Relaxed structures: Pnnm Pd2B(010) on Fm-3m BaO(100)

8 cells of Pd2B(010) on 8 of BaO(100), with [10-2] along [011]; the film is strained by +4.2% and −1.0% in the plane and −2.5% along its normal. The learned potential PET-MAD placed the film on the substrate, for up to three pairs of terminations. DFT then relaxed up to 6 Å on each side of the interface, with the rest of the substrate held and the rest of the film rigid, and the same atoms of each slab alone.

The interface (40 B, 56 Ba, 56 O and 80 Pd atoms), relaxed in r2SCAN+rVV10:
232
Lattice="-7.8013 0 0 -3.9007 -15.6027 0 0 0 44.8" pbc="T T F"
Ba -7.802 -11.703 7.25
Ba -3.901 -11.703 7.25
Ba -7.802 -7.802 7.25
Ba -3.901 -7.802 7.25
Ba -7.802 -3.902 7.25
Ba -3.901 -3.902 7.25
Ba -3.901 -0.001 7.25
Ba -0.001 -0.001 7.25
O -9.757 -13.661 7.388
O -5.856 -13.661 7.388
O -9.757 -9.76 7.388
O -5.856 -9.76 7.388
O -5.856 -5.859 7.388
O -1.955 -5.859 7.388
O -5.856 -1.959 7.388
O -1.955 -1.959 7.388
O -7.809 -15.598 9.921
O -3.908 -15.598 9.921
O -7.809 -11.698 9.921
O -3.908 -11.698 9.921
O -7.809 -7.797 9.921
O -3.908 -7.797 9.921
O -7.809 -3.897 9.921
O -3.908 -3.897 9.921
Ba -9.749 -13.649 9.979
Ba -5.848 -13.649 9.979
Ba -9.749 -9.748 9.979
Ba -5.848 -9.748 9.979
Ba -5.848 -5.847 9.979
Ba -1.947 -5.847 9.979
Ba -5.848 -1.947 9.979
Ba -1.947 -1.947 9.979
O -9.752 -13.652 12.76
O -5.851 -13.652 12.76
Ba -7.801 -11.702 12.76
Ba -3.901 -11.702 12.76
O -9.752 -9.752 12.76
O -5.851 -9.752 12.76
Ba -7.801 -7.801 12.76
Ba -3.901 -7.801 12.76
O -5.851 -5.851 12.76
O -1.95 -5.851 12.76
Ba -7.801 -3.901 12.76
Ba -3.901 -3.901 12.76
O -5.851 -1.95 12.76
O -1.95 -1.95 12.76
Ba -3.901 0 12.76
Ba 0 0 12.76
Ba -9.752 -13.652 15.518
Ba -5.851 -13.652 15.518
O -7.801 -11.702 15.518
O -3.901 -11.702 15.518
Ba -9.752 -9.752 15.518
Ba -5.851 -9.752 15.518
O -7.801 -7.801 15.518
O -3.901 -7.801 15.518
Ba -5.851 -5.851 15.518
Ba -1.95 -5.851 15.518
O -7.801 -3.901 15.518
O -3.901 -3.901 15.518
Ba -5.851 -1.95 15.518
Ba -1.95 -1.95 15.518
O -3.901 0 15.518
O 0 0 15.518
O -9.752 -13.652 18.276
O -5.851 -13.652 18.276
Ba -7.801 -11.702 18.276
Ba -3.901 -11.702 18.276
O -9.752 -9.752 18.276
O -5.851 -9.752 18.276
Ba -7.801 -7.801 18.276
Ba -3.901 -7.801 18.276
O -5.851 -5.851 18.276
O -1.95 -5.851 18.276
Ba -7.801 -3.901 18.276
Ba -3.901 -3.901 18.276
O -5.851 -1.95 18.276
O -1.95 -1.95 18.276
Ba -3.901 0 18.276
Ba 0 0 18.276
Ba -9.761 -13.652 21.028
Ba -5.885 -9.69 20.973
O -7.878 -7.838 21.007
O -3.849 -7.813 21.011
Ba -5.86 -5.859 20.967
Ba -1.941 -5.846 21.015
Ba -1.926 -1.995 21.048
O -7.743 -15.585 21.064
Ba -5.788 -13.63 21.084
O -7.792 -11.732 21.103
O -3.902 -11.71 21.074
Ba -9.754 -9.713 21.053
O -3.966 -3.867 21.105
O -7.714 -3.834 21.052
Ba -5.781 -1.942 21.119
O -0.015 -0.025 21.261
O -5.9 -9.699 23.486
O -5.87 -5.887 23.501
O -1.857 -5.798 23.534
O -9.686 -13.68 23.563
O -1.919 -2.107 23.646
Ba -7.77 -11.546 23.741
Ba -3.956 -7.688 23.676
Ba -7.702 -4.081 23.715
Ba -7.57 -15.511 23.751
Ba -3.991 -11.471 23.839
O -9.885 -9.629 23.932
O -5.8 -13.52 24.008
Ba -7.81 -7.779 24.034
Ba -3.916 -4.061 24.008
Ba -7.679 -0.117 24.01
O -5.544 -1.769 24.121
Pd -9.859 -13.637 25.586
Pd -1.748 -2.382 25.691
Pd -5.537 -13.072 26.169
Pd -2.486 -9.17 26.17
Pd -4.794 -1.274 26.245
Pd -5.163 -7.156 26.574
Pd -8.155 -11.297 26.708
Pd -7.618 -5.268 26.66
B -3.586 -13.076 26.904
B -9.111 -14.969 26.959
B -6.093 -11.262 26.997
B -3.12 -7.285 26.959
B -8.161 -3.252 27.028
B -2.791 -1.265 26.983
B -8.505 -9.259 27.095
B -5.591 -5.198 27.095
Pd -7.163 -15.029 27.748
Pd -4.138 -11.198 27.722
Pd -6.549 -9.284 27.709
Pd -3.584 -5.285 27.715
Pd -6.149 -3.286 27.735
Pd -9.017 -7.331 27.802
Pd -0.896 -1.476 27.992
Pd -9.642 -13.237 28.086
Pd -4.442 -14.149 28.613
Pd -3.494 -2.421 28.636
Pd -3.882 -8.329 28.69
Pd -5.887 -0.416 28.721
Pd -6.746 -12.177 28.843
Pd -8.823 -4.249 28.848
Pd -9.287 -10.147 28.889
Pd -6.324 -6.241 28.89
B -6.325 -14.084 29.535
B -3.458 -10.187 29.536
B -5.839 -8.201 29.473
B -8.314 -6.218 29.515
B -2.968 -4.296 29.515
B -5.379 -2.325 29.5
B -7.797 -0.36 29.535
B -8.741 -12.075 29.591
Pd -2.475 -6.24 30.249
Pd -8.252 -14.009 30.348
Pd -10.747 -12.059 30.327
Pd -5.391 -10.11 30.284
Pd -7.789 -8.16 30.288
Pd -4.897 -4.246 30.274
Pd -7.295 -2.283 30.32
Pd -1.956 -0.348 30.319
Pd -10.957 -14.969 31.242
Pd -5.608 -13.072 31.304
Pd -8.043 -11.102 31.311
Pd -2.696 -9.139 31.278
Pd -5.115 -7.207 31.261
Pd -7.576 -5.255 31.292
Pd -2.215 -3.278 31.257
Pd -4.642 -1.356 31.269
B -9.019 -15.029 32.022
B -3.655 -13.079 32.022
B -6.093 -11.129 32.022
B -8.531 -9.178 32.022
B -3.168 -7.228 32.022
B -5.606 -5.278 32.022
B -8.044 -3.327 32.022
B -2.68 -1.377 32.022
Pd -7.064 -15.055 32.779
Pd -9.502 -13.105 32.779
Pd -4.139 -11.154 32.779
Pd -6.577 -9.204 32.779
Pd -9.015 -7.254 32.779
Pd -3.651 -5.303 32.779
Pd -6.089 -3.353 32.779
Pd -0.726 -1.403 32.779
Pd -4.383 -14.089 33.764
Pd -6.821 -12.139 33.764
Pd -9.259 -10.189 33.764
Pd -3.895 -8.238 33.764
Pd -6.333 -6.288 33.764
Pd -8.771 -4.338 33.764
Pd -3.408 -2.387 33.764
Pd -5.846 -0.437 33.764
B -6.332 -14.053 34.534
B -8.77 -12.103 34.534
B -3.406 -10.153 34.534
B -5.844 -8.202 34.534
B -8.282 -6.252 34.534
B -2.918 -4.302 34.534
B -5.356 -2.351 34.534
B -7.794 -0.401 34.534
Pd -8.305 -14.055 35.215
Pd -10.743 -12.104 35.215
Pd -5.38 -10.154 35.215
Pd -7.817 -8.204 35.215
Pd -2.454 -6.253 35.215
Pd -4.892 -4.303 35.215
Pd -7.33 -2.353 35.215
Pd -1.966 -0.402 35.215
Pd -11.005 -15.04 36.318
Pd -5.642 -13.089 36.318
Pd -8.08 -11.139 36.318
Pd -2.716 -9.189 36.318
Pd -5.154 -7.238 36.318
Pd -7.592 -5.288 36.318
Pd -2.229 -3.338 36.318
Pd -4.667 -1.387 36.318
B -9.033 -15.055 37.015
B -3.669 -13.105 37.015
B -6.107 -11.154 37.015
B -8.545 -9.204 37.015
B -3.182 -7.254 37.015
B -5.62 -5.303 37.015
B -8.057 -3.353 37.015
B -2.694 -1.403 37.015
Pd -7.076 -15.091 37.594
Pd -9.514 -13.141 37.594
Pd -4.15 -11.191 37.594
Pd -6.588 -9.24 37.594
Pd -9.026 -7.29 37.594
Pd -3.663 -5.34 37.594
Pd -6.101 -3.389 37.594
Pd -0.737 -1.439 37.594

The strained slab of Pnnm Pd2B(010) alone (40 B and 80 Pd atoms), relaxed in r2SCAN+rVV10:
120
Lattice="-7.8013 0 0 -3.9007 -15.6027 0 0 0 25.6" pbc="T T F"
Pd -10.959 -14.965 7.275
Pd -5.595 -13.014 7.275
Pd -8.034 -11.064 7.275
Pd -2.67 -9.114 7.275
Pd -5.108 -7.164 7.275
Pd -7.546 -5.213 7.275
Pd -2.183 -3.263 7.275
Pd -4.62 -1.312 7.275
B -8.992 -14.983 7.814
B -3.629 -13.033 7.814
B -6.067 -11.082 7.814
B -8.505 -9.132 7.814
B -3.141 -7.182 7.814
B -5.579 -5.231 7.814
B -8.017 -3.281 7.814
B -2.654 -1.331 7.814
Pd -7.034 -15.001 8.524
Pd -9.473 -13.051 8.524
Pd -4.109 -11.1 8.524
Pd -6.547 -9.15 8.524
Pd -8.985 -7.2 8.524
Pd -3.622 -5.25 8.524
Pd -6.059 -3.299 8.524
Pd -0.696 -1.349 8.523
Pd -4.38 -14.045 9.602
Pd -6.818 -12.095 9.602
Pd -9.256 -10.145 9.602
Pd -3.892 -8.194 9.603
Pd -6.33 -6.244 9.603
Pd -8.768 -4.294 9.602
Pd -3.405 -2.343 9.603
Pd -5.843 -0.393 9.603
B -6.343 -14.025 10.31
B -8.781 -12.075 10.31
B -3.418 -10.124 10.31
B -5.856 -8.174 10.31
B -8.294 -6.224 10.31
B -2.93 -4.273 10.31
B -5.368 -2.323 10.31
B -7.806 -0.373 10.31
Pd -8.297 -14 11.053
Pd -10.735 -12.05 11.053
Pd -5.372 -10.099 11.053
Pd -7.81 -8.149 11.053
Pd -2.446 -6.199 11.053
Pd -4.884 -4.248 11.053
Pd -7.322 -2.298 11.053
Pd -1.959 -0.347 11.053
Pd -10.974 -14.986 12.056
Pd -5.61 -13.036 12.056
Pd -8.048 -11.085 12.056
Pd -2.685 -9.135 12.056
Pd -5.123 -7.184 12.056
Pd -7.561 -5.234 12.056
Pd -2.197 -3.284 12.056
Pd -4.635 -1.333 12.056
B -9.014 -15.014 12.788
B -3.651 -13.064 12.788
B -6.089 -11.114 12.788
B -8.527 -9.163 12.788
B -3.163 -7.213 12.788
B -5.601 -5.263 12.788
B -8.039 -3.312 12.788
B -2.675 -1.362 12.788
Pd -7.059 -15.04 13.544
Pd -9.497 -13.089 13.544
Pd -4.134 -11.139 13.544
Pd -6.572 -9.189 13.544
Pd -9.01 -7.239 13.544
Pd -3.646 -5.288 13.544
Pd -6.084 -3.338 13.544
Pd -0.721 -1.387 13.544
Pd -4.378 -14.074 14.53
Pd -6.816 -12.124 14.53
Pd -9.254 -10.174 14.53
Pd -3.89 -8.223 14.53
Pd -6.328 -6.273 14.53
Pd -8.766 -4.322 14.53
Pd -3.403 -2.372 14.53
Pd -5.841 -0.422 14.53
B -6.327 -14.038 15.3
B -8.765 -12.088 15.3
B -3.401 -10.138 15.3
B -5.839 -8.187 15.3
B -8.277 -6.237 15.3
B -2.914 -4.287 15.3
B -5.352 -2.336 15.3
B -7.789 -0.386 15.3
Pd -8.3 -14.039 15.98
Pd -10.738 -12.089 15.98
Pd -5.375 -10.139 15.98
Pd -7.813 -8.188 15.98
Pd -2.449 -6.238 15.98
Pd -4.887 -4.288 15.98
Pd -7.325 -2.337 15.98
Pd -1.962 -0.387 15.98
Pd -11.001 -15.024 17.084
Pd -5.637 -13.074 17.084
Pd -8.075 -11.124 17.084
Pd -2.712 -9.174 17.084
Pd -5.15 -7.223 17.084
Pd -7.588 -5.273 17.084
Pd -2.224 -3.322 17.084
Pd -4.662 -1.372 17.084
B -9.028 -15.04 17.781
B -3.664 -13.089 17.781
B -6.102 -11.139 17.781
B -8.54 -9.189 17.781
B -3.177 -7.239 17.781
B -5.615 -5.288 17.781
B -8.053 -3.338 17.781
B -2.689 -1.387 17.781
Pd -7.071 -15.076 18.36
Pd -9.509 -13.126 18.36
Pd -4.145 -11.176 18.36
Pd -6.583 -9.225 18.36
Pd -9.021 -7.275 18.36
Pd -3.658 -5.325 18.36
Pd -6.096 -3.374 18.36
Pd -0.732 -1.424 18.36
